Relaxed structures: YAs on AlGaSb2(001)

The contact is strained to fit the semiconductor's face, in one or more orientations, and the learned potential PET-MAD chose the terminations. DFT then relaxed each cell, with the semiconductor's middle held.

A periodic cell with two interfaces (Al7As9Ga8Sb17Y11), relaxed in r2SCAN:
52
Lattice="4.3582 4.3582 0 -4.3582 4.3582 0 2.1812 -1.9982 39.3324" pbc="T T T"
Al 2.179 2.179 0.772
Al 2.179 6.537 0.772
Sb 0 2.179 2.316
Sb 0 6.537 2.316
Ga 0 4.358 3.848
Ga 4.358 4.358 3.848
Sb -2.179 4.358 5.38
Sb 2.179 4.358 5.38
Al 2.256 2.179 6.917
Al 2.095 6.537 6.917
Sb -0.004 2.177 8.305
Sb -0.004 6.535 8.593
Ga -0.004 0.239 10.027
Ga -0.005 4.114 10.028
Sb -2.184 4.352 11.618
Sb 2.175 4.358 11.618
Y -0.007 6.534 11.915
As -0.001 2.178 14.716
Y -2.181 4.353 14.787
Y 2.177 4.354 14.787
As -0.002 6.532 14.755
Y 0 2.173 17.586
As -2.183 4.352 17.633
As 2.183 4.353 17.633
Y -0.001 6.532 17.635
As 0.002 2.183 20.48
Y -2.177 4.351 20.491
Y 2.179 4.352 20.491
As 0.002 6.519 20.512
Y 0.001 2.187 23.327
As 2.141 -0.008 23.363
Y 4.36 2.136 23.383
As 2.22 4.35 23.363
Y 2.085 -0.008 26.216
Y 2.277 4.35 26.216
As 4.36 2.077 26.333
Sb 0.002 2.294 26.438
Al 0.001 4.797 28.366
Sb 1.946 0.192 29.345
Sb 2.416 4.55 29.345
Ga -2.151 2.381 30.879
Ga 2.159 2.381 30.879
Sb 0.004 2.365 32.44
Sb 4.362 2.356 32.409
Al 0.002 0.181 33.952
Al 0.002 4.539 33.952
Sb 2.181 0.181 35.497
Sb 2.181 4.539 35.497
Ga -2.177 2.36 37.029
Ga 2.181 2.36 37.029
Sb 0.002 2.36 38.56
Sb 4.36 2.36 38.56

A periodic cell with two interfaces (Al16As15Ga16Sb36Y20), relaxed in r2SCAN:
103
Lattice="4.3582 4.3582 0 -8.7165 8.7165 0 -3.0565 3.0172 38.4893" pbc="T T T"
Al -2.179 2.179 0.772
Al -6.537 6.537 0.772
Al -2.179 6.537 0.772
Al -6.537 10.896 0.772
Sb 0 2.179 2.316
Sb -4.358 6.537 2.316
Sb 0 6.537 2.316
Sb -4.358 10.896 2.316
Ga -4.358 4.358 3.848
Ga 0 4.358 3.848
Ga -8.716 8.716 3.848
Ga -4.358 8.717 3.848
Sb -2.179 4.358 5.38
Sb 2.179 4.358 5.38
Sb -6.537 8.716 5.38
Sb -2.179 8.716 5.38
Al -2.11 2.219 6.942
Al -6.422 6.534 6.919
Al -2.292 6.54 6.919
Al -6.604 10.855 6.943
Sb -0.03 6.696 8.269
Sb -4.324 10.731 8.27
Sb -4.357 6.534 8.591
Sb 0.001 2.176 8.762
Ga 0.977 4.616 9.515
Ga -5.329 12.809 9.518
Ga -4.007 4.154 10.17
Ga -4.702 8.913 10.17
Sb -2.174 8.711 11.576
Sb 0.691 5.675 11.932
Y -4.354 6.533 11.901
Sb -5.042 11.749 11.935
Y -1.538 3.587 12.04
Y -7.17 9.477 12.042
As -2.959 5.049 14.002
Y -0.805 7.229 14.042
As -5.746 8.012 14.001
Y -3.542 10.19 14.041
As -8.715 10.893 14.02
Y -6.535 13.073 14.2
Y -1.48 3.631 16.092
As 0.687 5.835 16.121
Y -4.348 6.525 16.079
As -2.172 8.704 16.09
Y -7.236 9.437 16.077
As -5.038 11.589 16.112
As -2.916 5.088 18.146
Y -0.741 7.269 18.149
As -5.791 7.967 18.103
Y -3.601 10.158 18.128
As -8.718 10.897 18.08
Y -6.544 13.057 18.113
Y -7.263 9.434 20.105
Y -1.446 3.587 20.178
As 0.716 5.768 20.189
Y -4.362 6.568 20.226
As -5.069 11.608 20.159
As -2.162 8.742 20.293
As -8.761 10.768 22.12
Y -6.54 13.022 22.12
As -2.882 5.066 22.191
Y -0.677 7.191 22.177
As -5.78 8.13 22.151
Y -3.69 10.257 22.153
Y -7.282 9.447 24.119
Sb 1.247 5.952 24.674
Y -3.137 5.13 24.909
Sb -5.118 11.665 24.936
Sb -9.361 11.939 25.213
Sb -1.274 7.567 25.345
Sb -5.172 7.351 25.43
Al -5.358 13.924 26.73
Al -5.138 9.564 26.857
Al -0.76 5.293 26.999
Al -5.392 5.388 27.171
Sb -7.447 9.576 28.309
Sb -3.057 5.175 28.494
Sb -3.172 9.59 28.625
Sb -7.348 13.912 28.555
Ga -7.431 7.485 30.015
Ga -7.428 11.678 29.988
Ga -3.014 3.013 30.071
Ga -3.105 7.349 30.059
Sb -0.883 7.374 31.548
Sb -5.254 11.742 31.545
Sb -5.274 7.382 31.577
Sb -9.562 11.733 31.577
Al -0.877 5.196 33.109
Al -5.236 9.555 33.109
Al -0.877 9.555 33.109
Al -5.236 13.913 33.109
Sb -3.057 5.196 34.653
Sb -7.415 9.554 34.653
Sb -3.057 9.555 34.653
Sb -7.415 13.913 34.653
Ga -3.057 7.375 36.185
Ga 1.302 7.375 36.185
Ga -7.415 11.734 36.185
Ga -3.056 11.734 36.185
Sb -5.236 7.375 37.717
Sb -0.877 7.375 37.717
Sb -9.594 11.734 37.717
Sb -5.236 11.734 37.717
